Relaxed crystal structures

Ni7(TeO3)6Cl2 (R-3), relaxed in r2SCAN+U:
{"group": "R-3", "cell": {"a": 11.201, "c": 13.492}, "sites": [["Ni", "3a", 0, 0, 0], ["Ni", "18f", 0.0571, 0.192, 0.8238], ["Te", "18f", 0.0256, 0.5651, 0.269], ["Cl", "6c", 0, 0, 0.2931], ["O", "18f", 0.0094, 0.5691, 0.408], ["O", "18f", 0.0197, 0.6139, 0.9139], ["O", "18f", 0.0488, 0.164, 0.0955]]}

NiTeO4 (Pnc2), relaxed in PBE0:
{"group": "Pnc2", "cell": {"a": 5.094, "b": 4.55, "c": 5.571}, "sites": [["Ni", "2a", 0, 0, 0.175], ["Te", "2b", 0.5, 0, 0.871], ["O", "4c", 0.193, 0.2855, 0.4064], ["O", "4c", 0.6596, 0.2415, 0.1353]]}

NiTeO4 (P21/c), relaxed in PBE0:
{"group": "P2_1/c", "cell": {"a": 6.088, "b": 4.662, "c": 5.542, "beta": 123.38}, "sites": [["Ni", "2a", 0, 0, 0], ["Te", "2b", 0.5, 0, 0], ["O", "4e", 0.175, 0.321, 0.3124], ["O", "4e", 0.6451, 0.2839, 0.3152]]}
